Relaxed structures from a DFT study of the Σ57 (871)[-111] symmetric tilt grain boundary in fcc Al

They can include metastable forms and reference structures, such as a clean host or a free molecule. Learned potentials proposed many of the starting structures, and made any amorphous part.

One form of the boundary (Al150), relaxed in r2SCAN:
150
Lattice="6.9189 0 0 0 12.3124 0 0 0 28.5875" pbc="T T T"
Al 0.027 1.299 0.381
Al 4.638 2.919 0.569
Al 2.318 4.537 0.691
Al 0 6.156 0.809
Al 4.6 7.775 0.928
Al 2.281 9.393 1.05
Al 6.892 11.014 1.237
Al 4.64 0.348 1.678
Al 2.335 1.967 1.881
Al 0.016 3.571 2.05
Al 4.612 5.183 2.174
Al 2.296 6.798 2.276
Al 6.894 8.424 2.389
Al 4.574 10.054 2.534
Al 2.291 11.686 2.717
Al 0.044 1.025 3.23
Al 4.638 2.62 3.412
Al 2.312 4.227 3.546
Al 6.907 5.835 3.652
Al 4.591 7.455 3.742
Al 2.266 9.075 3.825
Al 6.867 10.717 3.973
Al 4.697 0.102 4.597
Al 2.362 1.713 4.784
Al 0.012 3.29 4.945
Al 4.605 4.885 5.05
Al 2.289 6.509 5.111
Al 6.886 8.135 5.176
Al 4.547 9.766 5.259
Al 2.246 11.39 5.366
Al 0.136 0.839 6.264
Al 4.65 2.359 6.381
Al 2.307 3.984 6.471
Al 6.909 5.601 6.522
Al 4.587 7.228 6.553
Al 2.255 8.859 6.579
Al 6.804 10.504 6.637
Al 4.891 0.038 7.956
Al 2.406 1.614 7.956
Al 0.004 3.117 7.956
Al 4.606 4.738 7.956
Al 2.293 6.384 7.956
Al 6.884 8.013 7.956
Al 4.533 9.649 7.956
Al 2.234 11.271 7.956
Al 2.255 8.859 9.333
Al 6.804 10.504 9.275
Al 2.307 3.984 9.441
Al 6.909 5.601 9.39
Al 4.587 7.228 9.359
Al 4.65 2.359 9.531
Al 0.136 0.839 9.648
Al 2.246 11.39 10.546
Al 6.886 8.135 10.736
Al 4.547 9.766 10.653
Al 2.289 6.509 10.801
Al 4.605 4.885 10.862
Al 0.012 3.29 10.967
Al 2.362 1.713 11.128
Al 4.697 0.102 11.315
Al 6.867 10.717 11.939
Al 2.266 9.075 12.087
Al 4.591 7.455 12.17
Al 6.907 5.835 12.26
Al 2.312 4.227 12.366
Al 4.638 2.62 12.5
Al 0.044 1.025 12.682
Al 2.291 11.686 13.195
Al 4.574 10.054 13.378
Al 6.894 8.424 13.523
Al 2.296 6.798 13.636
Al 4.612 5.183 13.738
Al 0.016 3.571 13.862
Al 2.335 1.967 14.031
Al 4.64 0.348 14.234
Al 6.892 11.014 14.675
Al 2.281 9.393 14.862
Al 4.6 7.775 14.984
Al 0 6.156 15.103
Al 2.318 4.537 15.221
Al 4.638 2.919 15.343
Al 0.027 1.299 15.531
Al 2.279 11.965 15.972
Al 4.584 10.345 16.175
Al 6.903 8.742 16.344
Al 2.307 7.13 16.467
Al 4.623 5.515 16.569
Al 0.025 3.888 16.683
Al 2.345 2.258 16.828
Al 4.628 0.626 17.011
Al 6.875 11.288 17.523
Al 2.281 9.692 17.706
Al 4.607 8.086 17.84
Al 0.012 6.478 17.946
Al 2.328 4.858 18.036
Al 4.653 3.237 18.118
Al 0.052 1.595 18.267
Al 2.222 12.21 18.891
Al 4.557 10.599 19.077
Al 6.907 9.022 19.239
Al 2.314 7.427 19.344
Al 4.63 5.803 19.404
Al 0.033 4.178 19.47
Al 2.372 2.546 19.553
Al 4.673 0.922 19.66
Al 6.783 11.474 20.558
Al 2.269 9.953 20.674
Al 2.332 5.084 20.847
Al 0.01 6.712 20.816
Al 4.612 8.328 20.765
Al 0.115 1.808 20.931
Al 4.664 3.453 20.873
Al 4.685 1.042 22.25
Al 2.386 2.664 22.25
Al 0.035 4.3 22.25
Al 4.626 5.928 22.25
Al 2.313 7.574 22.25
Al 6.915 9.195 22.25
Al 4.513 10.698 22.25
Al 2.028 12.275 22.25
Al 0.115 1.808 23.569
Al 4.664 3.453 23.626
Al 2.332 5.084 23.653
Al 0.01 6.712 23.684
Al 4.612 8.328 23.735
Al 2.269 9.953 23.825
Al 6.783 11.474 23.942
Al 4.673 0.922 24.84
Al 2.372 2.546 24.946
Al 0.033 4.178 25.03
Al 4.63 5.803 25.095
Al 2.314 7.427 25.156
Al 6.907 9.022 25.261
Al 4.557 10.599 25.422
Al 2.222 12.21 25.609
Al 0.052 1.595 26.232
Al 4.653 3.237 26.381
Al 2.328 4.858 26.463
Al 0.012 6.478 26.554
Al 4.607 8.086 26.659
Al 2.281 9.692 26.794
Al 6.875 11.288 26.976
Al 4.628 0.626 27.488
Al 2.345 2.258 27.671
Al 0.025 3.888 27.817
Al 4.623 5.515 27.93
Al 2.307 7.13 28.032
Al 6.903 8.742 28.155
Al 4.584 10.345 28.324
Al 2.279 11.965 28.528

One form of the boundary (Al148), relaxed in r2SCAN:
148
Lattice="6.9189 0 0 0 12.3124 0 0 0 28.2729" pbc="T T T"
Al 3.461 1.137 0.085
Al 1.16 2.734 0.285
Al 5.765 4.351 0.435
Al 3.451 5.975 0.545
Al 1.137 7.615 0.659
Al 5.745 9.253 0.798
Al 3.464 10.88 0.982
Al 1.174 0.191 1.394
Al 5.777 1.782 1.624
Al 3.458 3.385 1.796
Al 1.14 4.994 1.91
Al 5.749 6.625 2.007
Al 3.432 8.251 2.09
Al 1.121 9.906 2.243
Al 5.828 11.571 2.751
Al 3.499 0.866 2.988
Al 1.155 2.44 3.178
Al 5.754 4.028 3.305
Al 3.443 5.656 3.371
Al 1.13 7.291 3.436
Al 5.718 8.936 3.522
Al 3.42 10.558 3.633
Al 1.263 12.287 4.431
Al 5.785 1.485 4.605
Al 3.452 3.114 4.725
Al 1.143 4.731 4.78
Al 5.75 6.369 4.811
Al 3.426 8 4.836
Al 1.069 9.65 4.9
Al 3.541 0.738 6.212
Al 1.143 2.219 6.212
Al 5.76 3.86 6.212
Al 3.452 5.516 6.212
Al 1.134 7.147 6.212
Al 5.714 8.788 6.212
Al 3.435 10.399 6.212
Al 6.085 11.503 6.212
Al 1.069 9.65 7.524
Al 1.143 4.731 7.644
Al 5.75 6.369 7.613
Al 3.426 8 7.588
Al 3.452 3.114 7.699
Al 5.785 1.485 7.818
Al 1.263 12.287 7.993
Al 3.42 10.558 8.791
Al 5.718 8.936 8.901
Al 1.13 7.291 8.988
Al 5.754 4.028 9.119
Al 3.443 5.656 9.053
Al 1.155 2.44 9.246
Al 3.499 0.866 9.436
Al 5.828 11.571 9.673
Al 1.121 9.906 10.181
Al 3.432 8.251 10.334
Al 5.749 6.625 10.416
Al 1.14 4.994 10.513
Al 3.458 3.385 10.628
Al 5.777 1.782 10.8
Al 1.174 0.191 11.03
Al 3.464 10.88 11.442
Al 5.745 9.253 11.626
Al 1.137 7.615 11.765
Al 3.451 5.975 11.878
Al 5.765 4.351 11.989
Al 1.16 2.734 12.138
Al 3.461 1.137 12.339
Al 5.781 11.841 12.61
Al 1.146 10.227 12.921
Al 3.45 8.598 13.098
Al 5.763 6.974 13.221
Al 1.156 5.339 13.339
Al 3.469 3.715 13.462
Al 5.772 2.085 13.639
Al 1.138 0.471 13.95
Al 3.458 11.175 14.221
Al 5.759 9.578 14.422
Al 1.154 7.961 14.571
Al 3.468 6.337 14.682
Al 5.782 4.698 14.795
Al 1.174 3.059 14.934
Al 3.455 1.432 15.118
Al 5.744 12.121 15.53
Al 1.142 10.53 15.761
Al 3.461 8.927 15.933
Al 5.779 7.318 16.047
Al 1.169 5.688 16.144
Al 3.487 4.061 16.226
Al 5.798 2.406 16.38
Al 1.091 0.742 16.887
Al 3.42 11.446 17.125
Al 5.764 9.872 17.314
Al 1.165 8.284 17.441
Al 3.476 6.657 17.508
Al 5.789 5.022 17.573
Al 1.201 3.376 17.659
Al 3.498 1.754 17.769
Al 5.656 0.025 18.568
Al 1.134 10.827 18.742
Al 1.169 5.944 18.947
Al 5.776 7.581 18.917
Al 3.467 9.199 18.861
Al 5.85 2.662 19.036
Al 3.493 4.312 18.973
Al 0.834 0.81 20.348
Al 3.484 1.913 20.348
Al 1.205 3.524 20.348
Al 5.785 5.166 20.348
Al 3.467 6.796 20.348
Al 1.159 8.453 20.348
Al 5.776 10.093 20.348
Al 3.378 11.574 20.348
Al 5.85 2.662 21.66
Al 3.493 4.312 21.724
Al 1.169 5.944 21.75
Al 5.776 7.581 21.78
Al 3.467 9.199 21.835
Al 1.134 10.827 21.955
Al 5.656 0.025 22.129
Al 3.498 1.754 22.928
Al 1.201 3.376 23.038
Al 5.789 5.022 23.124
Al 3.476 6.657 23.189
Al 1.165 8.284 23.255
Al 5.764 9.872 23.382
Al 3.42 11.446 23.572
Al 1.091 0.742 23.809
Al 5.798 2.406 24.317
Al 3.487 4.061 24.471
Al 1.169 5.688 24.553
Al 5.779 7.318 24.65
Al 3.461 8.927 24.764
Al 1.142 10.53 24.936
Al 5.744 12.121 25.166
Al 3.455 1.432 25.578
Al 1.174 3.059 25.762
Al 5.782 4.698 25.901
Al 3.468 6.337 26.015
Al 1.154 7.961 26.125
Al 5.759 9.578 26.275
Al 3.458 11.175 26.475
Al 1.138 0.471 26.747
Al 5.772 2.085 27.057
Al 3.469 3.715 27.235
Al 1.156 5.339 27.357
Al 5.763 6.974 27.476
Al 3.45 8.598 27.598
Al 1.146 10.227 27.776
Al 5.781 11.841 28.087

One form of the boundary (Al152), relaxed in r2SCAN:
152
Lattice="6.9189 0 0 0 12.3124 0 0 0 28.9901" pbc="T T T"
Al 4.619 0.192 0.034
Al 2.345 1.832 0.458
Al 0.022 3.427 0.628
Al 4.616 5.026 0.774
Al 2.293 6.627 0.888
Al 6.898 8.244 0.99
Al 4.578 9.866 1.088
Al 2.266 11.522 1.265
Al 0.076 0.899 1.819
Al 4.663 2.506 2
Al 2.315 4.082 2.175
Al 6.911 5.67 2.291
Al 4.597 7.288 2.359
Al 2.278 8.915 2.432
Al 6.864 10.557 2.52
Al 4.571 12.185 2.648
Al 2.437 1.621 3.475
Al 0.031 3.136 3.613
Al 4.612 4.756 3.718
Al 2.3 6.373 3.772
Al 6.901 8.001 3.804
Al 4.573 9.629 3.835
Al 2.21 11.284 3.902
Al 0.302 0.824 5.21
Al 4.708 2.383 5.21
Al 2.305 3.876 5.21
Al 6.917 5.507 5.21
Al 4.606 7.152 5.21
Al 2.282 8.782 5.21
Al 6.858 10.423 5.21
Al 4.572 12.036 5.21
Al 2.21 11.284 6.518
Al 2.3 6.373 6.647
Al 6.901 8.001 6.615
Al 4.573 9.629 6.585
Al 4.612 4.756 6.702
Al 0.031 3.136 6.807
Al 2.437 1.621 6.945
Al 4.571 12.185 7.772
Al 6.864 10.557 7.899
Al 2.278 8.915 7.988
Al 6.911 5.67 8.128
Al 4.597 7.288 8.061
Al 2.315 4.082 8.244
Al 4.663 2.506 8.42
Al 0.076 0.899 8.6
Al 2.266 11.522 9.155
Al 4.578 9.866 9.332
Al 6.898 8.244 9.43
Al 2.293 6.627 9.531
Al 4.616 5.026 9.646
Al 0.022 3.427 9.792
Al 2.345 1.832 9.961
Al 4.619 0.192 10.386
Al 6.884 10.853 10.62
Al 2.282 9.218 10.772
Al 4.6 7.594 10.907
Al 6.916 5.986 11.024
Al 2.317 4.384 11.157
Al 4.634 2.784 11.321
Al 0.035 1.165 11.5
Al 2.289 11.824 11.84
Al 4.587 10.187 12.104
Al 6.902 8.573 12.256
Al 2.299 6.959 12.39
Al 4.62 5.354 12.524
Al 0.017 3.74 12.659
Al 2.332 2.125 12.811
Al 4.63 0.488 13.075
Al 6.884 11.148 13.415
Al 2.285 9.528 13.594
Al 4.602 7.929 13.758
Al 0.003 6.326 13.89
Al 2.319 4.719 14.007
Al 4.637 3.095 14.143
Al 0.035 1.459 14.294
Al 2.3 12.121 14.529
Al 4.574 10.48 14.953
Al 6.897 8.885 15.123
Al 2.303 7.286 15.269
Al 4.626 5.686 15.383
Al 0.021 4.068 15.485
Al 2.341 2.446 15.583
Al 4.653 0.79 15.76
Al 6.843 11.414 16.314
Al 2.256 9.807 16.495
Al 4.604 8.23 16.67
Al 0.008 6.642 16.786
Al 4.641 3.397 16.927
Al 2.322 5.025 16.854
Al 0.054 1.755 17.015
Al 2.348 0.127 17.143
Al 4.482 10.691 17.97
Al 6.888 9.176 18.108
Al 2.307 7.556 18.213
Al 2.346 2.683 18.33
Al 0.018 4.311 18.299
Al 4.619 5.94 18.267
Al 4.709 1.028 18.397
Al 2.347 0.276 19.705
Al 0.061 1.89 19.705
Al 4.637 3.531 19.705
Al 2.313 5.16 19.705
Al 0.002 6.805 19.705
Al 4.614 8.436 19.705
Al 2.211 9.929 19.705
Al 6.617 11.488 19.705
Al 4.709 1.028 21.013
Al 2.346 2.683 21.08
Al 0.018 4.311 21.11
Al 4.619 5.94 21.142
Al 2.307 7.556 21.197
Al 6.888 9.176 21.302
Al 4.482 10.691 21.44
Al 2.348 0.127 22.267
Al 0.054 1.755 22.394
Al 4.641 3.397 22.483
Al 2.322 5.025 22.556
Al 0.008 6.642 22.623
Al 4.604 8.23 22.739
Al 2.256 9.807 22.915
Al 6.843 11.414 23.096
Al 4.653 0.79 23.65
Al 2.341 2.446 23.827
Al 0.021 4.068 23.925
Al 4.626 5.686 24.027
Al 2.303 7.286 24.141
Al 6.897 8.885 24.287
Al 4.574 10.48 24.456
Al 2.3 12.121 24.881
Al 0.035 1.459 25.115
Al 4.637 3.095 25.267
Al 2.319 4.719 25.403
Al 0.003 6.326 25.519
Al 4.602 7.929 25.652
Al 2.285 9.528 25.816
Al 6.884 11.148 25.995
Al 4.63 0.488 26.335
Al 2.332 2.125 26.599
Al 0.017 3.74 26.751
Al 4.62 5.354 26.886
Al 2.299 6.959 27.019
Al 6.902 8.573 27.154
Al 4.587 10.187 27.306
Al 2.289 11.824 27.57
Al 0.035 1.165 27.91
Al 4.634 2.784 28.089
Al 2.317 4.384 28.253
Al 6.916 5.986 28.386
Al 4.6 7.594 28.502
Al 2.282 9.218 28.638
Al 6.884 10.853 28.79

One form of the boundary (Al148), relaxed in r2SCAN:
148
Lattice="6.9189 0 0 0 12.3124 0 0 0 28.2729" pbc="T T T"
Al 2.322 11.841 0.051
Al 0.002 1.137 0.322
Al 4.619 2.734 0.522
Al 2.306 4.351 0.672
Al 6.911 5.975 0.782
Al 4.597 7.615 0.896
Al 2.286 9.253 1.035
Al 0.005 10.88 1.219
Al 4.634 0.191 1.631
Al 2.318 1.782 1.861
Al 6.917 3.385 2.033
Al 4.6 4.994 2.147
Al 2.29 6.625 2.244
Al 6.891 8.251 2.326
Al 4.581 9.906 2.48
Al 2.368 11.571 2.988
Al 0.039 0.866 3.225
Al 4.614 2.44 3.415
Al 2.295 4.028 3.542
Al 6.903 5.656 3.608
Al 4.589 7.291 3.673
Al 2.258 8.936 3.759
Al 6.88 10.558 3.869
Al 4.723 12.287 4.668
Al 2.325 1.485 4.842
Al 6.911 3.114 4.962
Al 4.603 4.731 5.017
Al 2.29 6.369 5.047
Al 6.885 8 5.073
Al 4.528 9.65 5.137
Al 0.082 0.738 6.449
Al 4.602 2.219 6.449
Al 2.3 3.86 6.449
Al 6.911 5.517 6.449
Al 4.593 7.147 6.449
Al 2.254 8.788 6.449
Al 6.895 10.399 6.449
Al 2.625 11.503 6.449
Al 2.29 6.369 7.85
Al 6.885 8 7.824
Al 4.528 9.65 7.761
Al 6.911 3.114 7.936
Al 4.603 4.731 7.88
Al 2.325 1.485 8.055
Al 4.723 12.287 8.229
Al 6.88 10.558 9.028
Al 2.258 8.936 9.138
Al 4.589 7.291 9.225
Al 6.903 5.656 9.289
Al 2.295 4.028 9.356
Al 4.614 2.44 9.483
Al 0.039 0.866 9.672
Al 2.368 11.571 9.909
Al 4.581 9.906 10.418
Al 6.891 8.251 10.571
Al 2.29 6.625 10.653
Al 4.6 4.994 10.75
Al 6.917 3.385 10.864
Al 2.318 1.782 11.036
Al 4.634 0.191 11.267
Al 0.005 10.88 11.679
Al 2.286 9.253 11.863
Al 4.597 7.615 12.002
Al 6.911 5.975 12.115
Al 2.306 4.351 12.226
Al 4.619 2.734 12.375
Al 0.002 1.137 12.576
Al 2.322 11.841 12.847
Al 4.606 10.227 13.158
Al 6.909 8.598 13.335
Al 2.304 6.974 13.458
Al 4.615 5.339 13.576
Al 0.01 3.715 13.699
Al 2.313 2.085 13.876
Al 4.597 0.471 14.187
Al 6.917 11.175 14.458
Al 2.3 9.578 14.659
Al 4.613 7.961 14.808
Al 0.008 6.337 14.919
Al 2.322 4.698 15.032
Al 4.633 3.059 15.171
Al 6.914 1.432 15.355
Al 2.285 12.121 15.767
Al 4.601 10.53 15.997
Al 0.002 8.927 16.17
Al 2.319 7.318 16.284
Al 4.629 5.688 16.381
Al 0.028 4.061 16.463
Al 2.338 2.406 16.616
Al 4.551 0.742 17.124
Al 6.88 11.446 17.362
Al 2.305 9.872 17.551
Al 0.016 6.657 17.744
Al 4.624 8.284 17.678
Al 2.33 5.021 17.809
Al 4.66 3.376 17.896
Al 0.039 1.754 18.006
Al 2.196 0.025 18.805
Al 4.594 10.827 18.979
Al 0.007 9.199 19.098
Al 0.034 4.312 19.21
Al 4.629 5.943 19.184
Al 2.316 7.581 19.154
Al 2.391 2.662 19.273
Al 4.294 0.81 20.585
Al 0.024 1.913 20.585
Al 4.665 3.524 20.585
Al 2.326 5.166 20.585
Al 0.008 6.796 20.585
Al 4.619 8.452 20.585
Al 2.317 10.093 20.585
Al 6.837 11.574 20.585
Al 2.391 2.662 21.897
Al 0.034 4.312 21.961
Al 4.629 5.943 21.986
Al 2.316 7.581 22.017
Al 0.007 9.199 22.072
Al 4.594 10.827 22.192
Al 2.196 0.025 22.366
Al 0.039 1.754 23.165
Al 4.66 3.376 23.275
Al 2.33 5.021 23.361
Al 0.016 6.657 23.426
Al 4.624 8.284 23.492
Al 2.305 9.872 23.619
Al 6.88 11.446 23.809
Al 4.551 0.742 24.046
Al 2.338 2.406 24.554
Al 0.028 4.061 24.708
Al 4.629 5.688 24.79
Al 2.319 7.318 24.887
Al 0.002 8.927 25.001
Al 4.601 10.53 25.173
Al 2.285 12.121 25.403
Al 6.914 1.432 25.815
Al 4.633 3.059 25.999
Al 2.322 4.698 26.138
Al 0.008 6.337 26.252
Al 4.613 7.961 26.362
Al 2.3 9.578 26.512
Al 6.917 11.175 26.712
Al 4.597 0.471 26.983
Al 2.313 2.085 27.294
Al 0.01 3.715 27.471
Al 4.615 5.339 27.594
Al 2.304 6.974 27.713
Al 6.909 8.598 27.835
Al 4.606 10.227 28.013

The cleaved cell (Al150), relaxed in r2SCAN:
150
Lattice="6.9189 0 0 0 12.3124 0 0 0 41.5875" pbc="T T F"
Al 0.107 10.389 6.722
Al 2.356 8.814 6.931
Al 4.635 7.197 7.072
Al 0.006 5.573 7.223
Al 2.288 3.944 7.384
Al 4.56 2.295 7.555
Al 6.828 0.626 7.672
Al 4.663 9.811 8.043
Al 2.325 11.361 7.982
Al 0.023 8.13 8.301
Al 2.314 6.505 8.456
Al 4.608 4.879 8.597
Al 6.894 3.243 8.736
Al 2.24 1.614 8.9
Al 4.577 0.015 9.178
Al 0.003 10.702 9.467
Al 2.326 9.082 9.677
Al 4.625 7.495 9.811
Al 0.004 5.85 9.98
Al 2.297 4.224 10.138
Al 4.593 2.606 10.3
Al 6.905 0.98 10.486
Al 2.293 11.662 10.761
Al 4.619 10.057 10.93
Al 0.015 8.441 11.124
Al 2.319 6.815 11.292
Al 4.621 5.206 11.441
Al 0.004 3.575 11.599
Al 2.307 1.942 11.764
Al 4.607 0.318 11.992
Al 6.909 11.012 12.303
Al 2.312 9.408 12.523
Al 4.626 7.802 12.679
Al 0.012 6.189 12.831
Al 2.319 4.562 12.978
Al 4.627 2.934 13.115
Al 0.015 1.294 13.305
Al 2.291 11.98 13.632
Al 4.609 10.371 13.838
Al 0.003 8.772 14.037
Al 2.319 7.165 14.186
Al 4.631 5.554 14.32
Al 0.02 3.911 14.446
Al 2.327 2.269 14.598
Al 4.61 0.636 14.788
Al 6.896 11.315 15.206
Al 2.303 9.729 15.412
Al 4.619 8.128 15.578
Al 0.017 6.522 15.702
Al 2.325 4.897 15.81
Al 4.643 3.267 15.897
Al 0.037 1.608 16.06
Al 2.248 12.248 16.571
Al 4.577 10.645 16.779
Al 0.003 9.07 16.96
Al 2.319 7.487 17.099
Al 0.029 4.225 17.244
Al 4.631 5.861 17.169
Al 2.359 2.574 17.332
Al 4.655 0.951 17.443
Al 6.81 11.527 18.243
Al 2.291 10.026 18.409
Al 4.627 8.403 18.525
Al 2.326 5.15 18.623
Al 0.012 6.787 18.587
Al 0.097 1.854 18.721
Al 4.649 3.511 18.654
Al 1.986 0.005 20.04
Al 4.65 1.107 20.032
Al 2.366 2.723 20.031
Al 0.029 4.37 20.03
Al 4.631 6.008 20.027
Al 2.323 7.659 20.023
Al 0.016 9.294 20.018
Al 4.525 10.765 20.016
Al 0.092 1.863 21.348
Al 4.654 3.521 21.408
Al 2.331 5.157 21.438
Al 0.02 6.791 21.472
Al 4.63 8.407 21.53
Al 2.289 10.026 21.65
Al 6.788 11.529 21.792
Al 4.651 0.954 22.617
Al 2.359 2.577 22.722
Al 0.029 4.234 22.812
Al 4.634 5.873 22.888
Al 2.324 7.494 22.964
Al 0 9.078 23.092
Al 4.573 10.643 23.276
Al 2.236 12.249 23.49
Al 0.033 1.613 24.011
Al 4.646 3.275 24.167
Al 2.328 4.902 24.26
Al 0.013 6.528 24.376
Al 4.617 8.132 24.504
Al 2.295 9.729 24.671
Al 6.889 11.319 24.859
Al 4.605 0.633 25.263
Al 2.329 2.277 25.449
Al 0.016 3.921 25.606
Al 4.622 5.558 25.738
Al 2.312 7.17 25.868
Al 6.916 8.779 26.025
Al 4.603 10.374 26.219
Al 2.284 11.984 26.427
Al 0.002 1.304 26.744
Al 4.622 2.942 26.942
Al 2.315 4.569 27.092
Al 0.005 6.199 27.241
Al 4.614 7.807 27.399
Al 2.304 9.423 27.568
Al 6.915 11.032 27.773
Al 4.609 0.336 28.033
Al 2.311 1.959 28.248
Al 0.002 3.593 28.423
Al 4.615 5.219 28.579
Al 2.307 6.838 28.74
Al 0.003 8.453 28.905
Al 4.613 10.059 29.079
Al 2.292 11.676 29.304
Al 6.915 0.985 29.578
Al 4.605 2.609 29.793
Al 2.3 4.234 29.957
Al 6.916 5.86 30.125
Al 4.616 7.469 30.29
Al 2.314 9.093 30.467
Al 0 10.711 30.663
Al 4.601 0.012 30.843
Al 2.283 1.645 31.084
Al 6.889 3.27 31.258
Al 4.592 4.884 31.426
Al 2.298 6.506 31.592
Al 0.004 8.151 31.773
Al 4.626 9.739 31.914
Al 2.302 11.36 32.124
Al 6.88 0.677 32.402
Al 4.538 2.272 32.666
Al 2.271 3.902 32.828
Al 6.9 5.538 32.968
Al 4.608 7.163 33.125
Al 2.319 8.788 33.288
Al 0.044 10.468 33.544
Al 4.625 12.018 33.606
Al 2.212 1.288 33.906
Al 6.86 2.966 34.01
Al 4.584 4.602 34.183
Al 2.296 6.223 34.353
Al 0.011 7.851 34.514
Al 4.649 9.467 34.654
Al 2.402 11.052 34.865

The cleaved cell (Al150), relaxed in r2SCAN with forces of up to 0.10 eV/Å left:
150
Lattice="6.9189 0 0 0 12.3124 0 0 0 41.5875" pbc="T T F"
Al 0.085 9.179 6.253
Al 2.248 10.328 7.365
Al 4.629 8.839 7.485
Al 0.084 6.98 7.688
Al 2.346 5.422 7.944
Al 4.593 3.84 8.105
Al 6.837 2.209 8.287
Al 2.17 0.563 8.41
Al 4.528 11.32 8.667
Al 2.325 8.039 8.928
Al 6.868 9.701 8.877
Al 4.644 6.471 9.049
Al 6.914 4.787 9.3
Al 2.258 3.159 9.484
Al 4.505 1.542 9.648
Al 6.816 12.259 9.912
Al 2.245 10.624 10.153
Al 4.572 9.006 10.325
Al 0.004 7.385 10.477
Al 2.309 5.765 10.675
Al 4.592 4.163 10.844
Al 6.868 2.533 11.052
Al 2.244 0.908 11.231
Al 4.558 11.606 11.462
Al 6.878 9.981 11.637
Al 2.285 8.351 11.792
Al 4.603 6.73 11.954
Al 6.908 5.121 12.146
Al 2.284 3.503 12.334
Al 4.571 1.891 12.522
Al 6.878 0.264 12.744
Al 2.266 10.96 12.967
Al 4.586 9.331 13.157
Al 6.894 7.716 13.323
Al 2.285 6.09 13.521
Al 4.591 4.476 13.709
Al 6.893 2.861 13.9
Al 2.275 1.249 14.085
Al 4.584 11.939 14.28
Al 6.889 10.317 14.478
Al 2.282 8.692 14.654
Al 4.591 7.07 14.829
Al 6.895 5.452 15.027
Al 2.281 3.831 15.216
Al 4.585 2.213 15.412
Al 6.887 0.597 15.609
Al 2.281 11.288 15.805
Al 4.584 9.673 15.995
Al 6.891 8.048 16.178
Al 2.285 6.428 16.358
Al 4.587 4.807 16.55
Al 6.894 3.186 16.74
Al 2.281 1.565 16.933
Al 4.585 12.259 17.129
Al 6.894 10.645 17.316
Al 2.285 9.024 17.503
Al 4.591 7.4 17.68
Al 6.9 5.782 17.867
Al 2.287 4.161 18.056
Al 4.593 2.545 18.248
Al 6.901 0.925 18.445
Al 2.289 11.622 18.636
Al 4.599 9.999 18.824
Al 6.903 8.378 19.009
Al 2.29 6.753 19.194
Al 4.598 5.136 19.385
Al 6.905 3.52 19.579
Al 2.296 1.9 19.769
Al 4.601 0.28 19.958
Al 6.91 10.972 20.144
Al 2.3 9.35 20.334
Al 4.609 7.728 20.521
Al 6.91 6.108 20.709
Al 2.298 4.487 20.903
Al 4.604 2.871 21.095
Al 6.914 1.249 21.281
Al 2.303 11.942 21.471
Al 4.612 10.323 21.659
Al 0.004 8.702 21.848
Al 2.307 7.078 22.034
Al 4.612 5.46 22.231
Al -0.001 3.84 22.419
Al 2.305 2.222 22.606
Al 4.616 0.599 22.798
Al 0.006 11.295 22.988
Al 2.315 9.674 23.178
Al 4.623 8.053 23.364
Al 0.009 6.435 23.552
Al 2.312 4.808 23.742
Al 4.617 3.189 23.929
Al 0.011 1.571 24.118
Al 2.32 12.265 24.313
Al 4.628 10.645 24.501
Al 0.016 9.028 24.692
Al 2.324 7.405 24.874
Al 4.626 5.785 25.065
Al 0.012 4.163 25.253
Al 2.321 2.54 25.446
Al 4.633 0.928 25.631
Al 0.027 11.621 25.822
Al 2.336 10.005 26.012
Al 4.641 8.387 26.196
Al 0.021 6.764 26.381
Al 2.324 5.132 26.572
Al 4.63 3.506 26.765
Al 0.02 1.887 26.96
Al 2.333 0.272 27.156
Al 4.645 10.974 27.336
Al 0.033 9.356 27.527
Al 2.333 7.737 27.707
Al 4.635 6.109 27.899
Al 0.019 4.48 28.094
Al 2.323 2.865 28.283
Al 4.633 1.244 28.484
Al 0.039 11.942 28.697
Al 2.348 10.329 28.864
Al 4.657 8.701 29.024
Al 0.038 7.08 29.215
Al 2.327 5.458 29.408
Al 4.626 3.834 29.595
Al 0.028 2.218 29.81
Al 2.345 0.607 30.039
Al 4.665 11.294 30.207
Al 0.057 9.679 30.392
Al 2.353 8.053 30.576
Al 4.64 6.442 30.753
Al 0.007 4.801 30.97
Al 2.325 3.182 31.165
Al 4.621 1.57 31.326
Al 0.064 12.27 31.553
Al 2.4 10.645 31.696
Al 4.687 9.019 31.845
Al 0.052 7.424 32.048
Al 2.327 5.747 32.245
Al 4.616 4.163 32.404
Al 0.021 2.51 32.635
Al 2.311 0.88 32.957
Al 4.744 11.64 33.05
Al 0.12 10.067 33.259
Al 2.376 8.365 33.385
Al 4.643 6.769 33.557
Al 6.911 5.159 33.754
Al 4.625 1.906 34.092
Al 2.259 3.427 34.062
Al 2.482 10.898 34.455
Al 4.729 9.333 34.58
Al 0.06 7.734 34.802
Al 2.32 6.098 34.968
Al 4.57 4.528 35.137
Al 6.791 2.954 35.334
